Relaxed crystal structures

Na2SrMnV2O8 (P21/c), relaxed in r2SCAN:
{"group": "P2_1/c", "cell": {"a": 13.723, "b": 5.526, "c": 9.606, "beta": 90.04}, "sites": [["Na", "4e", 0.0836, 0.0306, 0.319], ["Na", "4e", 0.4155, 0.5271, 0.149], ["Sr", "4e", 0.2494, 0.5657, 0.4588], ["Mn", "2a", 0, 0, 0], ["Mn", "2b", 0.5, 0, 0], ["V", "4e", 0.136, 0.0206, 0.6475], ["V", "4e", 0.3636, 0.0382, 0.3163], ["O", "4e", 0.0734, 0.0143, 0.803], ["O", "4e", 0.0842, 0.6879, 0.0365], ["O", "4e", 0.1228, 0.1895, 0.0823], ["O", "4e", 0.2459, 0.0238, 0.3639], ["O", "4e", 0.2517, 0.5607, 0.183], ["O", "4e", 0.3815, 0.0026, 0.1392], ["O", "4e", 0.4106, 0.1859, 0.8644], ["O", "4e", 0.4262, 0.6815, 0.9077]]}

Na2SrCo(PO4)2 (P21/c), relaxed in r2SCAN:
{"group": "P2_1/c", "cell": {"a": 13.463, "b": 5.24, "c": 9.205, "beta": 89.92}, "sites": [["Na", "4e", 0.0886, 0.0161, 0.3167], ["Na", "4e", 0.4119, 0.5251, 0.1493], ["Sr", "4e", 0.2497, 0.5498, 0.4602], ["Co", "2a", 0, 0, 0], ["Co", "2b", 0.5, 0, 0], ["P", "4e", 0.1328, 0.0109, 0.6493], ["P", "4e", 0.3668, 0.0345, 0.3168], ["O", "4e", 0.077, 0.0003, 0.7966], ["O", "4e", 0.0878, 0.6889, 0.0447], ["O", "4e", 0.1168, 0.2202, 0.0829], ["O", "4e", 0.2564, 0.0312, 0.3512], ["O", "4e", 0.2422, 0.5478, 0.1737], ["O", "4e", 0.3857, 0.0058, 0.151], ["O", "4e", 0.4119, 0.2078, 0.8656], ["O", "4e", 0.4202, 0.6828, 0.8995]]}

Na2SrCo(PO4)2 (P21/c), relaxed in r2SCAN+U:
{"group": "P2_1/c", "cell": {"a": 13.485, "b": 5.252, "c": 9.212, "beta": 90.04}, "sites": [["Na", "4e", 0.0888, 0.0213, 0.3192], ["Na", "4e", 0.4115, 0.5245, 0.1499], ["Sr", "4e", 0.2497, 0.5498, 0.4607], ["Co", "2a", 0, 0, 0], ["Co", "2b", 0.5, 0, 0], ["P", "4e", 0.1329, 0.0108, 0.6493], ["P", "4e", 0.3667, 0.0331, 0.3172], ["O", "4e", 0.0767, 0.0015, 0.7958], ["O", "4e", 0.0888, 0.6902, 0.045], ["O", "4e", 0.1169, 0.2219, 0.0815], ["O", "4e", 0.2565, 0.0286, 0.3518], ["O", "4e", 0.2422, 0.5464, 0.175], ["O", "4e", 0.3853, 0.0039, 0.1517], ["O", "4e", 0.4115, 0.2097, 0.8658], ["O", "4e", 0.4203, 0.6834, 0.9001]]}

NaSrCo2F7 (Imma), relaxed in r2SCAN:
{"group": "Imma", "cell": {"a": 7.585, "b": 7.381, "c": 10.439}, "sites": [["Na", "4b", 0, 0, 0.5], ["Sr", "4d", 0.25, 0.25, 0.75], ["Co", "4a", 0, 0, 0], ["Co", "4c", 0.25, 0.25, 0.25], ["F", "4e", 0, 0.25, 0.615], ["F", "4e", 0, 0.25, 0.3176], ["F", "4e", 0, 0.25, 0.9136], ["F", "16j", 0.2009, 0.4585, 0.1254]]}

NaSrFeF6 (P212121), relaxed in r2SCAN:
{"group": "P2_12_12_1", "cell": {"a": 10.313, "b": 5.405, "c": 9.259}, "sites": [["Na", "4a", 0.0872, 0.042, 0.3528], ["Sr", "4a", 0.18, 0.5046, 0.6867], ["Fe", "4a", 0.1243, 0.0442, -0.002], ["F", "4a", 0.2816, 0.2364, -0.0308], ["F", "4a", 0.0865, 0.2954, 0.1454], ["F", "4a", 0.0416, 0.2245, 0.84], ["F", "4a", 0.9652, 0.859, 0.0052], ["F", "4a", 0.1862, 0.8549, 0.1612], ["F", "4a", 0.205, 0.7971, 0.8777]]}

Na2SrNiF6 (P21/c), relaxed in r2SCAN:
{"group": "P2_1/n", "cell": {"a": 5.585, "b": 5.979, "c": 8.121, "beta": 90.92}, "sites": [["Na", "4e", 0.5045, 0.9528, 0.2249], ["Ni", "2a", 0, 0, 0], ["Sr", "2d", 0, 0, 0.5], ["F", "4e", 0.1276, 0.095, 0.2238], ["F", "4e", 0.696, 0.1576, 0.0395], ["F", "4e", 0.1577, 0.2811, 0.9049]]}

Na2SrNiF6 (Pc), relaxed in r2SCAN:
{"group": "Pn", "cell": {"a": 5.525, "b": 5.897, "c": 7.954, "beta": 90.18}, "sites": [["Ni", "2a", 0, 0.7549, 0], ["Na", "2a", 0.0003, 0.7605, 0.504], ["Sr", "2a", 0.5201, 0.6766, 0.2507], ["Na", "2a", 0.4801, 0.821, 0.7556], ["F", "2a", 0.1045, 0.7989, 0.2377], ["F", "2a", 0.8788, 0.713, 0.7656], ["F", "2a", 0.7079, 0.9341, 0.0554], ["F", "2a", 0.297, 0.5683, 0.9487], ["F", "2a", 0.1792, 0.0347, 0.9357], ["F", "2a", 0.8262, 0.46, 0.061]]}

Na9Sr3Ni3MoF24 (P1), relaxed in r2SCAN:
{"group": "P1", "cell": {"a": 8.055, "b": 8.136, "c": 7.996, "alpha": 90.04, "beta": 90.72, "gamma": 93.12}, "sites": [["Mo", "1a", 0, 0, 0], ["Ni", "1a", -0.007, 0.5003, 0.4984], ["Ni", "1a", 0.4859, 0.5078, -0.0036], ["Ni", "1a", 0.4998, 1.0058, 0.5023], ["Sr", "1a", 0.3061, 0.2373, 0.2559], ["Sr", "1a", 0.7748, 0.7175, 0.2625], ["Sr", "1a", 0.7171, 0.3104, 0.7464], ["Na", "1a", 0.2253, 0.7555, 0.7249], ["Na", "1a", 1.0027, 0.0021, 0.5101], ["Na", "1a", 0.0012, 0.5062, 0.001], ["Na", "1a", 0.4817, 0.5152, 0.5082], ["Na", "1a", 0.4933, 0.9935, -0.0086], ["Na", "1a", 0.2043, 0.2864, 0.7428], ["Na", "1a", 0.2713, 0.717, 0.272], ["Na", "1a", 0.6893, 0.7746, 0.7513], ["Na", "1a", 0.77, 0.2157, 0.2783], ["F", "1a", 0.0249, 0.0943, 0.2391], ["F", "1a", 0.974, 0.8998, 0.7674], ["F", "1a", 0.7554, 0.9336, 0.0484], ["F", "1a", 0.2399, 0.0832, 0.9602], ["F", "1a", 0.9447, 0.2328, 0.9253], ["F", "1a", 0.047, 0.7697, 0.0886], ["F", "1a", 0.0598, 0.5246, 0.7347], ["F", "1a", 0.9119, 0.4607, 0.2624], ["F", "1a", 0.9353, 0.2627, 0.5494], ["F", "1a", 0.0415, 0.7381, 0.4415], ["F", "1a", 0.2236, 0.4533, 0.4385], ["F", "1a", 0.7549, 0.5635, 0.5545], ["F", "1a", 0.5096, 0.5705, 0.2387], ["F", "1a", 0.4511, 0.4274, 0.7629], ["F", "1a", 0.2533, 0.4421, 0.0495], ["F", "1a", 0.7296, 0.5645, 0.9492], ["F", "1a", 0.4316, 0.7325, 0.9275], ["F", "1a", 0.5588, 0.2732, 0.0587], ["F", "1a", 0.5902, 0.0367, 0.7352], ["F", "1a", 0.4235, 0.9672, 0.2627], ["F", "1a", 0.4411, 0.7727, 0.5489], ["F", "1a", 0.5578, 0.2502, 0.4552], ["F", "1a", 0.732, 0.9555, 0.4332], ["F", "1a", 0.2709, 0.0829, 0.5474]]}

Sr3Ni3MoF24 (R3m), no spin, relaxed in r2SCAN:
{"group": "R3m", "cell": {"a": 12.449, "c": 11.791}, "sites": [["Mo", "3a", 0, 0, 0], ["Ni", "9b", 0.1855, 0.8145, 0.2014], ["Sr", "9b", 0.805, 0.195, 0.7975], ["F", "9b", 0.9297, 0.0703, 0.0838], ["F", "9b", 0.0684, 0.9316, 0.9048], ["F", "9b", 0.1115, 0.8885, 0.2651], ["F", "9b", 0.2609, 0.7391, 0.1387], ["F", "18c", 0.3122, 0.8896, 0.299], ["F", "18c", 0.0618, 0.7326, 0.1067]]}

Na8Sr3MgNi4F24 (P1), relaxed in r2SCAN:
{"group": "P1", "cell": {"a": 7.963, "b": 7.988, "c": 7.92, "alpha": 90.07, "beta": 89.97, "gamma": 92.96}, "sites": [["Ni", "1a", 0, 0, 0], ["Ni", "1a", -0.0014, 0.501, 0.4977], ["Ni", "1a", 0.4906, 0.5026, -0.0037], ["Ni", "1a", 0.501, 0.9985, 0.5052], ["Sr", "1a", 0.2985, 0.2234, 0.2486], ["Sr", "1a", 0.7799, 0.7267, 0.2478], ["Sr", "1a", 0.7283, 0.302, 0.7518], ["Mg", "1a", 1.0033, -0.0004, 0.5086], ["Na", "1a", 0.2254, 0.7668, 0.7537], ["Na", "1a", 0.003, 0.5049, 0.0002], ["Na", "1a", 0.4847, 0.5095, 0.5075], ["Na", "1a", 0.4946, 0.9916, -0.0064], ["Na", "1a", 0.2044, 0.2746, 0.7695], ["Na", "1a", 0.2709, 0.7097, 0.2455], ["Na", "1a", 0.7, 0.7798, 0.7552], ["Na", "1a", 0.7714, 0.2108, 0.2402], ["F", "1a", 0.0208, 0.0619, 0.2604], ["F", "1a", 0.9784, 0.9353, 0.749], ["F", "1a", 0.7593, 0.9466, 0.0441], ["F", "1a", 0.2371, 0.0716, 0.9705], ["F", "1a", 0.9428, 0.2337, 0.9505], ["F", "1a", 0.0479, 0.7693, 0.0697], ["F", "1a", 0.0674, 0.5221, 0.7324], ["F", "1a", 0.9148, 0.4617, 0.2651], ["F", "1a", 0.9555, 0.2422, 0.5513], ["F", "1a", 0.0398, 0.7577, 0.4458], ["F", "1a", 0.226, 0.4573, 0.4237], ["F", "1a", 0.7624, 0.5568, 0.5596], ["F", "1a", 0.5184, 0.5685, 0.2384], ["F", "1a", 0.4551, 0.4162, 0.7627], ["F", "1a", 0.2546, 0.4401, 0.0494], ["F", "1a", 0.7352, 0.563, 0.9475], ["F", "1a", 0.434, 0.7307, 0.9387], ["F", "1a", 0.5592, 0.2668, 0.0559], ["F", "1a", 0.5769, 0.0385, 0.7373], ["F", "1a", 0.4412, 0.9536, 0.2664], ["F", "1a", 0.4449, 0.768, 0.5659], ["F", "1a", 0.558, 0.239, 0.4462], ["F", "1a", 0.7554, 0.9506, 0.4597], ["F", "1a", 0.2486, 0.0634, 0.5381]]}

Na8Sr3MgNi4F24 (P1), relaxed in r2SCAN+U:
{"group": "P1", "cell": {"a": 7.97, "b": 7.997, "c": 7.928, "alpha": 90.08, "beta": 89.99, "gamma": 92.95}, "sites": [["Ni", "1a", 0, 0, 0], ["Ni", "1a", -0.001, 0.5009, 0.498], ["Ni", "1a", 0.4903, 0.5032, -0.0037], ["Ni", "1a", 0.5009, 0.9984, 0.5055], ["Sr", "1a", 0.2982, 0.2234, 0.2489], ["Sr", "1a", 0.7802, 0.7269, 0.248], ["Sr", "1a", 0.7282, 0.3019, 0.7521], ["Mg", "1a", 0.0031, -0.0003, 0.5088], ["Na", "1a", 0.2255, 0.7661, 0.7532], ["Na", "1a", 0.0028, 0.5049, 0.0005], ["Na", "1a", 0.4852, 0.5092, 0.5073], ["Na", "1a", 0.4945, 0.9918, -0.0061], ["Na", "1a", 0.2046, 0.2747, 0.7698], ["Na", "1a", 0.2711, 0.7098, 0.2459], ["Na", "1a", 0.6995, 0.7794, 0.755], ["Na", "1a", 0.7711, 0.2113, 0.2403], ["F", "1a", 0.0207, 0.0624, 0.2608], ["F", "1a", 0.9787, 0.935, 0.7488], ["F", "1a", 0.7591, 0.9465, 0.0447], ["F", "1a", 0.2373, 0.0724, 0.971], ["F", "1a", 0.9423, 0.234, 0.9507], ["F", "1a", 0.0478, 0.7691, 0.0703], ["F", "1a", 0.0678, 0.5219, 0.733], ["F", "1a", 0.9145, 0.4619, 0.2652], ["F", "1a", 0.955, 0.242, 0.5518], ["F", "1a", 0.0399, 0.758, 0.446], ["F", "1a", 0.2265, 0.4573, 0.4238], ["F", "1a", 0.7625, 0.5563, 0.5602], ["F", "1a", 0.5188, 0.5695, 0.2386], ["F", "1a", 0.4552, 0.416, 0.7626], ["F", "1a", 0.2543, 0.4403, 0.0503], ["F", "1a", 0.7352, 0.5631, 0.9474], ["F", "1a", 0.4338, 0.7314, 0.9381], ["F", "1a", 0.5589, 0.2672, 0.0564], ["F", "1a", 0.5773, 0.0386, 0.7378], ["F", "1a", 0.4408, 0.9539, 0.2664], ["F", "1a", 0.445, 0.7675, 0.566], ["F", "1a", 0.5578, 0.2389, 0.4462], ["F", "1a", 0.7555, 0.9503, 0.4598], ["F", "1a", 0.2483, 0.0637, 0.5383]]}

Na8Sr3MgNi4F24 (P1), relaxed in r2SCAN:
{"group": "P1", "cell": {"a": 5.494, "b": 11.555, "c": 7.901, "alpha": 90.1, "beta": 90.46, "gamma": 90.28}, "sites": [["Ni", "1a", 0, 0, 0], ["Ni", "1a", -0.0012, 0.5025, -0.0072], ["Ni", "1a", 0.5001, 0.2391, 0.4914], ["Ni", "1a", 0.4968, 0.7612, 0.4902], ["Mg", "1a", -0.0021, 0.003, 0.488], ["Sr", "1a", 0.5191, 0.4659, 0.2448], ["Sr", "1a", 0.0153, 0.2839, 0.7421], ["Sr", "1a", 0.0183, 0.7836, 0.7515], ["Na", "1a", 0.5021, 0.9741, 0.2363], ["Na", "1a", 0.4929, 0.0276, 0.7557], ["Na", "1a", -0.0005, 0.5065, 0.4955], ["Na", "1a", 0.481, 0.5402, 0.7572], ["Na", "1a", 0.4993, 0.2394, 0.0001], ["Na", "1a", 0.502, 0.7554, 0.0058], ["Na", "1a", 0.9787, 0.2123, 0.2294], ["Na", "1a", 0.9892, 0.7256, 0.2548], ["F", "1a", 0.0981, 0.0179, 0.2499], ["F", "1a", 0.901, 0.992, 0.7371], ["F", "1a", 0.701, 0.0831, 0.0496], ["F", "1a", 0.2934, 0.9126, 0.9331], ["F", "1a", 0.1592, 0.1493, 0.9486], ["F", "1a", 0.8501, 0.8462, 0.0379], ["F", "1a", 0.1007, 0.5256, 0.2316], ["F", "1a", 0.8787, 0.4832, 0.7552], ["F", "1a", 0.7029, 0.5931, 0.0405], ["F", "1a", 0.2944, 0.406, 0.9432], ["F", "1a", 0.1938, 0.6397, 0.9305], ["F", "1a", 0.8187, 0.3545, 0.0522], ["F", "1a", 0.5935, 0.22, 0.7311], ["F", "1a", 0.3798, 0.2646, 0.2605], ["F", "1a", 0.1951, 0.1441, 0.5445], ["F", "1a", 0.7958, 0.3366, 0.4421], ["F", "1a", 0.7014, 0.0968, 0.4366], ["F", "1a", 0.3236, 0.3894, 0.553], ["F", "1a", 0.59, 0.7377, 0.7304], ["F", "1a", 0.3846, 0.7865, 0.2607], ["F", "1a", 0.2083, 0.663, 0.5403], ["F", "1a", 0.8111, 0.8559, 0.4553], ["F", "1a", 0.683, 0.6182, 0.4264], ["F", "1a", 0.2902, 0.9062, 0.5562]]}
